Relaxed structures from a DFT study of these cases:
- the reaction O-H* + MoO2Cl2 → O-MoO2Cl* + HCl at a full inhibitor layer of bis(dimethylamino)dimethylsilane (bound by SiMe2(NMe2)2 + H* → SiC4H12N* + C2H7N; 2.1 per nm²), less one molecule per cell, on amorphous SiO2 with 4.1 OH per nm²
- MoO2Cl2 adsorbed on a full inhibitor layer of bis(dimethylamino)dimethylsilane (bound by SiMe2(NMe2)2 + H* → SiC4H12N* + C2H7N; 2.1 per nm²), less one molecule per cell, on amorphous SiO2 with 4.1 OH per nm²
- the reaction O-[C4H12NSi]* + MoO2Cl2 → O-MoOCl2(O[C4H12NSi])* at a full inhibitor layer of bis(dimethylamino)dimethylsilane (bound by SiMe2(NMe2)2 + H* → SiC4H12N* + C2H7N; 2.1 per nm²), less one molecule per cell, on amorphous SiO2 with 4.1 OH per nm²
- MoO2Cl2 adsorbed on a full inhibitor layer of bis(dimethylamino)dimethylsilane (bound by SiMe2(NMe2)2 + H* → SiC4H12N* + C2H7N; 2.1 per nm²) on amorphous SiO2 with 4.1 OH per nm²
- the reaction O-H* + MoO2Cl2 → O-MoO2Cl* + HCl at a full inhibitor layer of bis(dimethylamino)dimethylsilane (bound by SiMe2(NMe2)2 + H* → SiC4H12N* + C2H7N; 2.1 per nm²) on amorphous SiO2 with 4.1 OH per nm²
- the reaction O-[C4H12NSi]* + MoO2Cl2 → O-MoOCl2(O[C4H12NSi])* at a full inhibitor layer of bis(dimethylamino)dimethylsilane (bound by SiMe2(NMe2)2 + H* → SiC4H12N* + C2H7N; 2.1 per nm²) on amorphous SiO2 with 4.1 OH per nm²

They can include metastable forms and reference structures, such as a clean host or a free molecule. Learned potentials proposed many of the starting structures, and made any amorphous part.

A slab (C12Cl2H45MoN3O62Si32), relaxed in r2SCAN+rVV10 with the first 34 atoms held:
157
Lattice="12.0481 0 0 -0.1842 12.0409 0 0 0 30" pbc="T T F"
H 6.495 8.504 6
H 1.397 2.37 6.221
H 5.891 4.253 6.189
H 11.44 11.547 6.236
O 0.269 11.591 6.618
O 0.771 2.226 6.933
O 8.161 3.645 7.092
H 10.633 4.226 7.212
Si 6.606 3.958 7.436
Si 6.571 8.685 7.449
Si 0.771 0.764 7.654
O 7.192 10.182 7.744
H 2.94 4.14 7.884
Si 9.444 3.98 8.027
O 5.941 2.668 8.148
O 7.549 7.546 8.092
O 5.076 8.57 8.086
O 2.237 0.405 8.21
O 6.488 5.182 8.481
O 9.145 0.083 8.704
O 11.695 0.874 8.784
O 9.067 5.368 8.81
O 3.884 10.753 8.875
O 9.703 2.679 8.951
Si 7.654 6.183 8.968
Si 7.948 10.878 9.001
Si 3.326 0.06 9.346
Si 10.2 1.178 9.301
Si 4.285 9.267 9.312
O 8.806 9.659 9.647
O 2.968 8.441 9.835
O 6.863 11.426 10.101
O 5.329 9.28 10.562
O 2.308 11.819 10.685
Si 3.006 4.295 9.335
O 3.007 5.891 9.471
O 4.473 1.163 9.661
Si 5.365 2.516 9.667
O 4.377 3.743 9.99
O 1.796 3.605 10.17
O 7.297 6.469 10.512
Si 2.852 7.024 10.58
O 6.537 2.633 10.797
O 10.353 1.1 10.903
Si 9.191 9.469 11.213
O 1.42 6.799 11.307
O 10.681 9.998 11.447
O 11.735 3.259 11.598
O 4.14 7.035 11.582
Si 1.301 3.315 11.689
O 9.005 7.96 11.738
Si 7.102 11.49 11.707
O 9.049 3.16 11.822
Si 4.979 8.401 11.915
O 7.973 0.857 12.011
Si 10.459 2.337 11.959
Si 7.606 2.425 12.002
Si 7.665 7.068 11.958
Si 2.006 0.297 12.132
O 8.16 10.344 12.107
O 1.986 1.93 12.228
O 0.31 11.844 12.317
O 6.409 7.954 12.526
O 1.696 4.577 12.666
Si 11.449 10.591 12.735
O 5.864 11.352 12.741
Si 1.163 6.12 12.762
O 3.995 9.259 12.862
O 7.965 5.903 13.013
O 0.351 9.37 13.204
O 11.686 6.149 13.324
O 2.735 11.613 13.262
O 10.754 1.762 13.435
O 7.053 2.717 13.5
H 4.745 5.997 13.771
O 1.92 7.158 13.777
O 10.373 11.164 13.819
Si 3.363 10.28 13.951
H 5.071 4.311 14.158
Si 1.142 8.506 14.321
H 7.89 10.201 14.344
Si 5.937 11.298 14.397
Si 10.282 0.613 14.466
Si 8.497 5.761 14.539
C 4.707 5.256 14.571
O 8.712 0.893 14.727
Si 7.385 1.82 14.846
O 9.211 4.332 14.756
H 3.654 5.13 14.833
Si 11.23 6.587 14.844
O 9.649 6.893 14.799
O 2.297 9.478 14.877
O 7.109 10.308 14.897
O 4.541 10.715 14.946
O 6.18 0.754 14.996
O -0.01 7.941 15.31
H 8.775 3.776 15.432
O 7.303 6.014 15.58
O 11.084 0.693 15.853
O 11.621 5.444 15.896
Si 5.733 5.8 16.009
H 5.242 8.194 16.041
H 1.662 0.752 16.057
O 7.539 2.767 16.134
H 1.497 3.315 16.16
H 10.161 9.561 16.197
H 4.136 3.38 16.406
H 6.812 3.433 16.462
H 2.654 11.544 16.502
H 2.387 6.199 16.57
C 1.93 0.021 16.821
H 0.006 2.701 16.84
C 5.223 7.398 16.791
H 8.888 10.625 16.807
C 9.9 10.257 16.996
N 0.67 11.101 17.006
C 0.867 3.335 17.057
N 5.803 4.444 17.143
Si 11.096 11.673 17.121
H 4.227 7.375 17.232
Si 0.369 5.092 17.284
C 4.61 3.618 17.359
H 9.669 6.236 17.379
C 1.786 6.259 17.482
H 1.949 9.525 17.523
H 1.463 7.292 17.602
H 5.936 7.683 17.569
H 2.179 0.564 17.748
H 4.901 2.675 17.833
H 9.857 3.881 17.829
H 1.431 2.907 17.882
H 10.915 7.373 17.942
H 9.865 9.701 17.936
C 1.064 10.037 17.916
H 3.875 4.108 18.008
H 0.265 9.303 18.022
H 7.36 5.35 18.234
C 10.31 6.51 18.22
H 2.423 6.001 18.33
C 6.484 4.724 18.412
N 11.185 5.365 18.6
C 10.958 0.579 18.691
H 9.989 1.084 18.667
C 10.321 4.173 18.778
H 11.732 1.324 18.883
H 6.821 3.788 18.867
H 1.317 10.405 18.922
H 5.827 5.237 19.124
H 9.684 6.781 19.07
H 10.91 3.343 19.158
H 9.538 4.409 19.499
H 10.767 11.934 19.542
O 0.338 7.459 19.968
Cl 1.261 4.041 20.346
Mo 0.006 5.986 20.724
O 10.426 5.923 21.165
Cl 1.031 6.247 22.75

A slab (C12Cl2H45MoN3O62Si32), relaxed in r2SCAN+rVV10 with the first 34 atoms held:
157
Lattice="12.0481 0 0 -0.1842 12.0409 0 0 0 30" pbc="T T F"
H 6.495 8.504 6
H 1.397 2.37 6.221
H 5.891 4.253 6.189
H 11.44 11.547 6.236
O 0.269 11.591 6.618
O 0.771 2.226 6.933
O 8.161 3.645 7.092
H 10.633 4.226 7.212
Si 6.606 3.958 7.436
Si 6.571 8.685 7.449
Si 0.771 0.764 7.654
O 7.192 10.182 7.744
H 2.94 4.14 7.884
Si 9.444 3.98 8.027
O 5.941 2.668 8.148
O 7.549 7.546 8.092
O 5.076 8.57 8.086
O 2.237 0.405 8.21
O 6.488 5.182 8.481
O 9.145 0.083 8.704
O 11.695 0.874 8.784
O 9.067 5.368 8.81
O 3.884 10.753 8.875
O 9.703 2.679 8.951
Si 7.654 6.183 8.968
Si 7.948 10.878 9.001
Si 3.326 0.06 9.346
Si 10.2 1.178 9.301
Si 4.285 9.267 9.312
O 8.806 9.659 9.647
O 2.968 8.441 9.835
O 6.863 11.426 10.101
O 5.329 9.28 10.562
O 2.308 11.819 10.685
Si 3.005 4.293 9.336
O 3.002 5.89 9.474
O 4.472 1.163 9.661
Si 5.365 2.516 9.667
O 4.377 3.743 9.99
O 1.796 3.601 10.17
O 7.298 6.469 10.512
Si 2.851 7.025 10.58
O 6.537 2.632 10.795
O 10.354 1.099 10.904
Si 9.192 9.47 11.213
O 1.419 6.803 11.31
O 10.681 10.002 11.448
O 11.736 3.256 11.6
O 4.14 7.035 11.58
Si 1.302 3.312 11.69
O 9.008 7.961 11.736
Si 7.102 11.489 11.706
O 9.05 3.158 11.819
Si 4.981 8.4 11.915
O 7.974 0.856 12.01
Si 10.46 2.334 11.96
Si 7.608 2.424 11.999
Si 7.669 7.069 11.956
Si 2.008 0.295 12.133
O 8.159 10.343 12.108
O 1.987 1.929 12.231
O 0.311 11.842 12.323
O 6.411 7.95 12.526
O 1.696 4.577 12.665
Si 11.447 10.592 12.74
O 5.863 11.354 12.741
Si 1.162 6.12 12.764
O 3.999 9.256 12.864
O 7.977 5.903 13.009
O 0.344 9.366 13.211
O 11.687 6.148 13.329
O 2.737 11.61 13.261
O 10.752 1.761 13.437
O 7.052 2.714 13.496
H 4.82 5.888 13.605
O 1.921 7.156 13.78
O 10.369 11.166 13.822
Si 3.364 10.277 13.952
H 5.126 4.218 14.069
Si 1.141 8.504 14.324
C 4.75 5.178 14.43
H 7.893 10.212 14.352
Si 5.934 11.3 14.397
Si 10.278 0.615 14.47
Si 8.503 5.753 14.537
O 8.709 0.895 14.732
O 9.216 4.322 14.746
H 3.688 5.066 14.658
Si 7.381 1.822 14.845
O 9.652 6.884 14.815
Si 11.235 6.581 14.852
O 2.295 9.478 14.878
O 7.106 10.31 14.897
O 4.54 10.717 14.947
O 6.176 0.757 14.994
O -0.006 7.936 15.319
H 8.769 3.766 15.416
O 7.297 5.994 15.567
O 11.075 0.693 15.86
O 11.63 5.435 15.898
Si 5.701 5.776 15.897
H 1.65 0.75 16.045
H 5.552 8.201 15.954
O 7.528 2.778 16.127
H 4.161 3.3 16.25
H 10.174 9.548 16.189
H 1.566 3.265 16.311
H 6.795 3.446 16.436
H 2.647 11.548 16.493
H 2.416 6.039 16.603
C 5.126 7.404 16.571
H 4.042 7.52 16.563
C 1.923 0.025 16.813
H 8.889 10.604 16.79
H 0.01 2.673 16.859
C 9.903 10.242 16.985
N 0.666 11.104 17.005
C 0.849 3.31 17.138
N 5.731 4.447 17.065
Si 11.088 11.668 17.125
C 4.565 3.574 17.224
Si 0.347 5.071 17.299
H 9.772 4.122 17.468
C 1.802 6.191 17.497
H 9.751 6.506 17.476
H 1.534 7.246 17.544
H 1.959 9.539 17.52
H 5.475 7.572 17.593
H 2.174 0.576 17.734
H 4.866 2.653 17.732
H 3.771 4.042 17.818
H 9.862 9.685 17.925
C 1.065 10.039 17.909
H 1.325 2.91 18.031
H 0.271 9.295 17.995
H 7.183 5.436 18.226
H 11.09 7.421 18.198
C 6.332 4.768 18.365
H 2.411 5.957 18.371
C 10.399 6.594 18.352
C 10.151 4.216 18.491
N 11.138 5.329 18.58
C 10.926 0.548 18.704
H 9.928 0.995 18.695
H 10.616 3.282 18.794
H 6.69 3.853 18.847
H 11.656 1.334 18.906
H 1.303 10.398 18.922
H 5.614 5.25 19.038
H 9.32 4.424 19.163
H 9.78 6.815 19.224
H 10.778 11.893 19.547
O 0.684 3.797 20.185
Cl 0.639 7.361 20.361
Mo -0.049 5.187 20.821
O 10.383 4.891 21.195
Cl 0.909 5.293 22.893

A slab (C12Cl2H45MoN3O62Si32), relaxed in r2SCAN+rVV10 with the first 34 atoms held:
157
Lattice="12.0481 0 0 -0.1842 12.0409 0 0 0 30" pbc="T T F"
H 6.495 8.504 6
H 1.397 2.37 6.221
H 5.891 4.253 6.189
H 11.44 11.547 6.236
O 0.269 11.591 6.618
O 0.771 2.226 6.933
O 8.161 3.645 7.092
H 10.633 4.226 7.212
Si 6.606 3.958 7.436
Si 6.571 8.685 7.449
Si 0.771 0.764 7.654
O 7.192 10.182 7.744
H 2.94 4.14 7.884
Si 9.444 3.98 8.027
O 5.941 2.668 8.148
O 7.549 7.546 8.092
O 5.076 8.57 8.086
O 2.237 0.405 8.21
O 6.488 5.182 8.481
O 9.145 0.083 8.704
O 11.695 0.874 8.784
O 9.067 5.368 8.81
O 3.884 10.753 8.875
O 9.703 2.679 8.951
Si 7.654 6.183 8.968
Si 7.948 10.878 9.001
Si 3.326 0.06 9.346
Si 10.2 1.178 9.301
Si 4.285 9.267 9.312
O 8.806 9.659 9.647
O 2.968 8.441 9.835
O 6.863 11.426 10.101
O 5.329 9.28 10.562
O 2.308 11.819 10.685
Si 3.006 4.294 9.335
O 3.006 5.891 9.472
O 4.473 1.163 9.662
Si 5.365 2.516 9.667
O 4.377 3.743 9.99
O 1.796 3.604 10.17
O 7.297 6.469 10.512
Si 2.852 7.024 10.58
O 6.537 2.633 10.797
O 10.354 1.1 10.904
Si 9.191 9.469 11.213
O 1.42 6.799 11.307
O 10.682 9.997 11.447
O 11.735 3.259 11.6
O 4.14 7.035 11.581
Si 1.301 3.314 11.69
O 9.005 7.959 11.738
Si 7.102 11.49 11.707
O 9.05 3.159 11.821
Si 4.98 8.4 11.915
O 7.974 0.857 12.01
Si 10.46 2.336 11.96
Si 7.607 2.426 12.003
Si 7.665 7.068 11.957
Si 2.007 0.296 12.132
O 8.16 10.344 12.107
O 1.986 1.93 12.229
O 0.31 11.843 12.318
O 6.409 7.953 12.526
O 1.698 4.577 12.666
Si 11.45 10.59 12.735
O 5.864 11.354 12.743
Si 1.164 6.119 12.762
O 3.998 9.259 12.863
O 7.965 5.901 13.011
O 0.352 9.368 13.204
O 11.688 6.147 13.325
O 2.735 11.612 13.262
O 10.754 1.76 13.436
O 7.053 2.715 13.501
H 4.765 5.987 13.737
O 1.921 7.156 13.778
O 10.374 11.162 13.82
Si 3.364 10.28 13.951
H 5.083 4.302 14.131
Si 1.144 8.505 14.321
H 7.893 10.207 14.353
Si 5.937 11.3 14.398
Si 10.282 0.611 14.466
C 4.718 5.249 14.538
Si 8.501 5.758 14.536
O 8.712 0.889 14.726
Si 7.387 1.82 14.847
O 9.216 4.33 14.752
H 3.662 5.127 14.791
Si 11.231 6.586 14.845
O 9.65 6.893 14.797
O 2.297 9.478 14.878
O 7.106 10.307 14.899
O 4.541 10.717 14.947
O 6.18 0.756 14.997
O -0.009 7.94 15.311
H 8.779 3.774 15.428
O 7.306 6.007 15.578
O 11.082 0.691 15.854
O 11.619 5.445 15.899
Si 5.73 5.792 15.986
H 5.299 8.194 16.021
H 1.664 0.751 16.061
O 7.544 2.769 16.132
H 1.481 3.301 16.184
H 10.16 9.558 16.196
H 4.137 3.366 16.349
H 6.81 3.435 16.454
H 2.654 11.542 16.506
H 2.385 6.166 16.582
C 1.93 0.019 16.825
H -0.022 2.701 16.848
C 5.213 7.391 16.76
H 8.887 10.621 16.81
C 9.9 10.254 16.996
N 0.669 11.1 17.006
C 0.842 3.328 17.073
N 5.79 4.43 17.116
H 4.191 7.39 17.138
Si 11.095 11.671 17.122
C 4.601 3.593 17.308
Si 0.355 5.089 17.293
H 9.664 6.255 17.368
C 1.782 6.243 17.492
H 1.952 9.526 17.522
H 1.47 7.281 17.599
H 5.881 7.651 17.585
H 2.178 0.561 17.752
H 4.894 2.646 17.771
H 9.819 3.908 17.825
H 1.393 2.898 17.905
H 10.915 7.382 17.94
H 9.867 9.697 17.936
C 1.062 10.032 17.912
H 3.857 4.071 17.957
H 0.266 9.294 18.008
H 7.322 5.342 18.239
C 10.301 6.525 18.213
H 2.412 5.987 18.344
C 6.448 4.708 18.399
N 11.165 5.373 18.601
C 10.953 0.574 18.693
H 9.983 1.077 18.666
C 10.29 4.188 18.774
H 11.725 1.32 18.89
H 6.784 3.772 18.854
H 1.306 10.394 18.923
H 10.872 3.348 19.145
H 5.775 5.211 19.103
H 9.671 6.802 19.058
H 9.513 4.427 19.502
H 10.759 11.926 19.542
O 0.334 7.457 19.964
Cl 1.202 4.027 20.369
Mo -0.024 5.993 20.727
O 10.393 5.957 21.157
Cl 0.989 6.248 22.76

A slab (C12H45N3O60Si32), relaxed in r2SCAN+rVV10 with the first 34 atoms held:
152
Lattice="12.0481 0 0 -0.1842 12.0409 0 0 0 27.5" pbc="T T F"
H 6.495 8.504 6
H 1.397 2.37 6.221
H 5.891 4.253 6.189
H 11.44 11.547 6.235
O 0.269 11.591 6.618
O 0.771 2.226 6.933
O 8.161 3.645 7.092
H 10.633 4.226 7.212
Si 6.606 3.958 7.436
Si 6.571 8.685 7.449
Si 0.771 0.764 7.654
O 7.192 10.182 7.743
H 2.94 4.14 7.884
Si 9.444 3.98 8.027
O 5.941 2.668 8.148
O 7.549 7.546 8.092
O 5.076 8.57 8.086
O 2.237 0.405 8.21
O 6.488 5.182 8.481
O 9.145 0.083 8.704
O 11.695 0.874 8.784
O 9.067 5.368 8.81
O 3.884 10.753 8.875
O 9.703 2.679 8.951
Si 7.654 6.183 8.968
Si 7.948 10.878 9
Si 3.326 0.06 9.347
Si 10.2 1.178 9.301
Si 4.285 9.267 9.312
O 8.806 9.659 9.647
O 2.968 8.441 9.835
O 6.863 11.426 10.101
O 5.329 9.28 10.562
O 2.308 11.819 10.685
Si 3.011 4.297 9.333
O 3.021 5.893 9.464
O 4.472 1.163 9.659
Si 5.364 2.514 9.666
O 4.378 3.742 9.99
O 1.798 3.615 10.17
O 7.308 6.461 10.517
Si 2.858 7.023 10.574
O 6.532 2.627 10.796
O 10.345 1.085 10.903
Si 9.182 9.47 11.217
O 1.416 6.807 11.279
O 10.672 9.999 11.455
O 11.724 3.257 11.566
O 4.137 7.036 11.584
Si 1.288 3.321 11.682
Si 7.091 11.498 11.705
O 9.047 3.159 11.773
O 9.002 7.962 11.752
Si 10.452 2.338 11.939
Si 4.979 8.4 11.92
O 7.957 0.863 12.038
Si 7.606 2.437 11.999
Si 7.67 7.058 11.966
Si 1.996 0.299 12.129
O 8.148 10.348 12.105
O 1.971 1.935 12.225
O 0.298 11.847 12.314
O 6.41 7.942 12.524
O 1.644 4.593 12.662
Si 1.13 6.144 12.733
Si 11.426 10.608 12.744
O 5.836 11.358 12.716
O 4.001 9.258 12.874
O 7.976 5.892 13.023
O 11.636 6.233 13.251
O 0.309 9.389 13.254
O 2.716 11.606 13.26
O 10.753 1.786 13.425
O 7.088 2.786 13.494
H 4.985 5.498 13.522
O 1.89 7.167 13.76
O 10.337 11.195 13.808
Si 3.361 10.283 13.956
Si 1.125 8.507 14.336
H 7.891 10.275 14.294
H 4.912 3.961 14.371
Si 5.926 11.343 14.374
Si 10.269 0.644 14.461
O 9.333 4.172 14.526
C 4.729 5.032 14.476
Si 8.552 5.602 14.509
H 3.658 5.184 14.63
O 8.718 0.956 14.762
Si 7.387 1.89 14.848
Si 11.242 6.564 14.816
O 6.19 0.803 14.94
O 9.64 6.761 14.908
O 2.29 9.476 14.882
O 7.118 10.368 14.861
O 4.535 10.758 14.939
H 10.187 4.146 14.977
H 5.908 8.126 15.093
O -0.02 7.909 15.329
O 7.344 5.542 15.566
O 11.717 5.304 15.698
O 11.105 0.703 15.831
Si 5.703 5.795 15.856
C 5.481 7.628 15.965
H 4.42 7.886 16.017
H 7.47 3.724 16.126
H 1.703 0.651 16.195
O 7.34 2.767 16.191
H 1.698 3.247 16.163
H 10.086 9.591 16.244
H 4.23 3.425 16.517
H 0.178 2.554 16.701
H 8.802 10.706 16.724
H 2.588 11.37 16.682
H 2.514 6.049 16.845
H 5.97 8.065 16.838
C 0.967 3.254 16.978
C 9.791 10.327 16.994
C 1.708 11.951 16.971
N 0.563 11.067 17.12
Si 11.014 11.716 17.138
Si 0.338 4.972 17.201
N 5.305 5.036 17.334
H 10.069 3.515 17.513
C 4.608 3.773 17.476
C 1.709 6.164 17.576
H 1.379 7.202 17.554
H 1.727 9.397 17.599
H 9.133 5.001 17.741
H 2.145 0.444 17.901
H 1.461 2.878 17.875
H 5.268 2.992 17.874
H 0.018 9.255 18.036
H 9.679 9.809 17.95
C 0.863 9.946 17.991
H 3.755 3.88 18.159
C 9.917 4.366 18.181
N 11.156 5.096 18.387
H 6.385 6.447 18.458
C 10.799 0.703 18.638
H 9.785 1.105 18.571
C 5.84 5.511 18.593
H 2.141 5.962 18.56
H 11.482 1.544 18.766
H 10.277 6.995 18.779
H 6.532 4.781 19.034
H 1.112 10.255 19.019
H 9.529 3.971 19.127
C 10.974 6.266 19.224
H 5.038 5.691 19.322
H 11.925 6.768 19.399
H 10.851 0.093 19.544
H 10.566 5.977 20.2

A slab (C12Cl2H45MoN3O62Si32), relaxed in r2SCAN+rVV10 with the first 34 atoms held:
157
Lattice="12.0481 0 0 -0.1842 12.0409 0 0 0 30" pbc="T T F"
H 6.495 8.504 6
H 1.397 2.37 6.221
H 5.891 4.253 6.189
H 11.44 11.547 6.235
O 0.269 11.591 6.618
O 0.771 2.226 6.933
O 8.161 3.645 7.092
H 10.633 4.226 7.212
Si 6.606 3.958 7.436
Si 6.571 8.685 7.449
Si 0.771 0.764 7.654
O 7.192 10.182 7.744
H 2.94 4.14 7.884
Si 9.444 3.98 8.027
O 5.941 2.668 8.148
O 7.549 7.546 8.092
O 5.076 8.57 8.086
O 2.237 0.405 8.21
O 6.488 5.182 8.481
O 9.145 0.083 8.704
O 11.695 0.874 8.784
O 9.067 5.368 8.81
O 3.884 10.753 8.875
O 9.703 2.679 8.951
Si 7.654 6.183 8.968
Si 7.948 10.878 9.001
Si 3.326 0.06 9.346
Si 10.2 1.178 9.301
Si 4.285 9.267 9.312
O 8.806 9.659 9.647
O 2.968 8.441 9.835
O 6.863 11.426 10.101
O 5.329 9.28 10.562
O 2.308 11.819 10.685
Si 3.01 4.306 9.333
O 3 5.9 9.48
O 4.469 1.166 9.66
Si 5.358 2.518 9.657
O 4.378 3.75 9.987
O 1.8 3.615 10.163
O 7.324 6.467 10.518
Si 2.842 7.03 10.593
O 6.555 2.635 10.751
O 10.35 1.091 10.907
Si 9.192 9.499 11.22
O 1.402 6.802 11.316
O 10.661 10.074 11.483
O 11.75 3.266 11.574
O 4.13 7.036 11.594
Si 1.321 3.33 11.686
O 9.023 7.987 11.744
Si 7.09 11.506 11.704
O 9.061 3.179 11.771
Si 10.467 2.351 11.921
Si 4.986 8.395 11.922
O 7.948 0.88 12.042
Si 7.607 2.457 11.967
Si 7.695 7.076 11.96
Si 2.016 0.312 12.134
O 8.15 10.363 12.108
O 2.012 1.949 12.219
O 0.303 11.913 12.345
O 6.421 7.934 12.523
O 1.699 4.594 12.666
O 5.838 11.339 12.706
Si 1.154 6.135 12.784
Si 11.403 10.693 12.781
O 4.012 9.253 12.878
O 8.056 5.91 13.003
O 2.747 11.614 13.248
O 0.278 9.464 13.284
O 10.716 1.894 13.45
O 7.039 2.849 13.427
O 11.696 6.098 13.413
O 1.884 7.223 13.762
O 10.309 11.32 13.827
Si 3.382 10.292 13.955
H 10.031 3.949 14.168
Si 1.115 8.566 14.339
H 7.929 10.323 14.315
H 5.065 4.362 14.404
Si 5.937 11.351 14.364
Si 10.224 0.76 14.51
Si 8.562 5.677 14.521
O 9.261 4.195 14.691
O 8.677 1.13 14.796
Si 7.284 1.973 14.797
O 6.135 0.84 14.851
O 9.686 6.785 14.916
O 2.297 9.513 14.879
O 7.162 10.441 14.884
O 4.565 10.736 14.939
Si 11.289 6.571 14.952
H 3.727 5.156 15.23
H 4.994 7.747 15.337
O -0.022 7.981 15.335
C 4.667 4.625 15.388
O 7.358 5.736 15.54
H 1.567 1.014 15.82
O 11.052 0.853 15.874
H 4.456 3.692 15.915
O 7.078 2.957 16.048
O 11.744 5.467 16.016
H 10.272 9.706 16.201
H 2.669 11.905 16.227
H 9.479 3.753 16.312
Si 5.898 5.695 16.275
C 5.349 7.47 16.335
H 2.497 6.573 16.379
C 1.944 0.347 16.596
H 6.173 8.145 16.575
H 1.969 3.537 16.765
H 8.994 10.731 16.886
N 0.763 11.38 16.931
H 4.528 7.663 17.025
C 10.023 10.381 17.021
Si 11.16 11.846 17.137
C 1.937 6.655 17.312
H 0.442 2.944 17.402
Si 0.568 5.403 17.449
H 1.565 7.676 17.388
H 2.242 0.956 17.462
H 2.161 9.915 17.477
Cl 9.543 3.472 17.604
C 1.23 3.682 17.558
O 7.438 0.945 17.869
Mo 6.794 2.507 17.902
N 6.255 5.069 17.916
H 8.203 5.901 17.939
C 1.291 10.431 17.896
O 5.127 2.288 18.003
H 11.265 7.711 17.978
H 10.035 9.807 17.951
H 2.633 6.502 18.139
H 0.539 9.68 18.148
H 4.207 4.643 18.272
H 1.726 3.469 18.507
C 7.297 5.919 18.54
H 6.951 6.955 18.635
C 11.034 0.649 18.764
C 5.039 5.15 18.76
N 11.635 5.807 18.786
H 1.614 10.915 18.832
H 9.973 0.866 18.906
H 11.595 1.576 18.885
C 11.05 7.128 18.877
H 4.77 6.195 18.953
H 9.958 7.076 18.979
H 7.531 5.539 19.534
H 11.158 12.011 19.565
H 5.222 4.661 19.718
H 11.436 7.689 19.741
H 11.745 3.969 19.79
C 11.32 4.964 19.917
H 10.235 4.846 20.038
Cl 7.39 3.018 20.096
H 11.714 5.388 20.85

A slab (C12ClH44MoN3O62Si32), relaxed in r2SCAN+rVV10 with the first 34 atoms held:
155
Lattice="12.0481 0 0 -0.1842 12.0409 0 0 0 30" pbc="T T F"
H 6.495 8.504 6
H 1.397 2.37 6.221
H 5.891 4.253 6.189
H 11.44 11.547 6.235
O 0.269 11.591 6.618
O 0.771 2.226 6.933
O 8.161 3.645 7.092
H 10.633 4.226 7.212
Si 6.606 3.958 7.436
Si 6.571 8.685 7.449
Si 0.771 0.764 7.654
O 7.192 10.182 7.744
H 2.94 4.14 7.884
Si 9.444 3.98 8.027
O 5.941 2.668 8.148
O 7.549 7.546 8.092
O 5.076 8.57 8.086
O 2.237 0.405 8.21
O 6.488 5.182 8.481
O 9.145 0.083 8.704
O 11.695 0.874 8.784
O 9.067 5.368 8.81
O 3.884 10.753 8.875
O 9.703 2.679 8.951
Si 7.654 6.183 8.968
Si 7.948 10.878 9.001
Si 3.326 0.06 9.346
Si 10.2 1.178 9.301
Si 4.285 9.267 9.312
O 8.806 9.659 9.647
O 2.968 8.441 9.835
O 6.863 11.426 10.101
O 5.329 9.28 10.562
O 2.308 11.819 10.685
Si 3.011 4.299 9.333
O 3.015 5.895 9.468
O 4.471 1.163 9.66
Si 5.36 2.516 9.661
O 4.379 3.745 9.989
O 1.802 3.611 10.168
O 7.299 6.476 10.507
Si 2.855 7.025 10.58
O 6.542 2.629 10.775
O 10.34 1.09 10.906
Si 9.182 9.479 11.219
O 1.414 6.803 11.291
O 10.663 10.024 11.476
O 11.736 3.258 11.566
O 4.136 7.033 11.589
Si 1.302 3.319 11.684
O 9.004 7.97 11.747
Si 7.085 11.5 11.705
O 9.052 3.164 11.765
Si 10.459 2.347 11.937
Si 4.986 8.393 11.922
Si 7.607 2.453 11.982
Si 7.677 7.057 11.956
Si 1.999 0.297 12.132
O 7.932 0.872 12.067
O 8.147 10.356 12.107
O 1.983 1.933 12.225
O 0.296 11.863 12.33
O 6.415 7.93 12.531
O 1.672 4.588 12.663
Si 1.141 6.133 12.746
O 5.827 11.328 12.704
Si 11.407 10.639 12.77
O 4.009 9.245 12.886
O 8.023 5.86 12.962
O 11.657 6.172 13.293
O 0.281 9.414 13.286
O 2.719 11.596 13.256
O 10.747 1.815 13.43
O 7.071 2.845 13.463
O 1.885 7.178 13.763
O 10.315 11.247 13.825
Si 3.363 10.277 13.96
Si 1.114 8.515 14.343
H 7.874 10.255 14.286
Si 5.922 11.347 14.361
Si 10.255 0.698 14.487
Si 8.524 5.631 14.484
O 9.254 4.181 14.595
H 5.048 3.94 14.685
H 3.964 5.33 14.725
O 8.714 1.071 14.811
Si 7.348 1.941 14.804
Si 11.231 6.552 14.838
O 6.164 0.837 14.852
O 9.632 6.775 14.873
O 2.291 9.473 14.885
O 7.132 10.416 14.879
O 4.539 10.757 14.941
H 10.032 4.142 15.167
C 4.583 4.675 15.344
O -0.029 7.904 15.33
O 7.269 5.774 15.45
H 5.159 7.862 15.439
O 11.641 5.335 15.812
O 11.087 0.758 15.858
H 1.653 0.78 16.037
H 3.927 4.138 16.032
O 7.173 2.878 16.121
Si 5.851 5.688 16.239
H 10.121 9.638 16.161
C 5.273 7.442 16.444
H 1.653 3.248 16.516
H 2.635 11.575 16.51
H 2.421 6.2 16.572
C 1.915 0.066 16.818
H 8.859 10.698 16.81
H 4.308 7.533 16.944
H 5.995 8.077 16.961
C 9.872 10.319 16.976
N 0.646 11.157 17.023
H 0.108 2.661 17.108
Si 11.07 11.73 17.124
C 0.913 3.368 17.312
Si 0.32 5.112 17.298
C 1.736 6.31 17.416
H 1.398 7.346 17.437
H 1.927 9.587 17.548
H 2.171 0.631 17.728
O 6.812 0.769 17.804
Mo 6.425 2.414 17.811
O 4.74 2.466 17.828
N 6.271 4.973 17.842
H 8.381 5.229 17.769
H 10.874 7.381 17.838
H 9.842 9.742 17.904
C 1.04 10.099 17.937
H 0.241 9.362 18.038
H 1.4 3.087 18.249
H 7.488 6.698 18.212
C 7.522 5.607 18.323
H 2.298 6.128 18.336
H 4.237 4.914 18.42
N 11.19 5.411 18.511
H 9.936 1.148 18.646
C 10.894 0.624 18.695
C 5.187 5.282 18.805
C 10.8 6.789 18.753
H 11.674 1.351 18.928
H 1.293 10.473 18.943
H 5.111 6.36 18.988
H 9.76 6.842 19.092
H 11.254 3.529 19.438
H 7.659 5.377 19.379
H 11.422 7.273 19.522
H 10.653 11.968 19.536
C 10.982 4.559 19.666
H 5.386 4.784 19.755
Cl 7.335 2.833 19.89
H 9.926 4.561 19.957
H 11.567 4.886 20.539
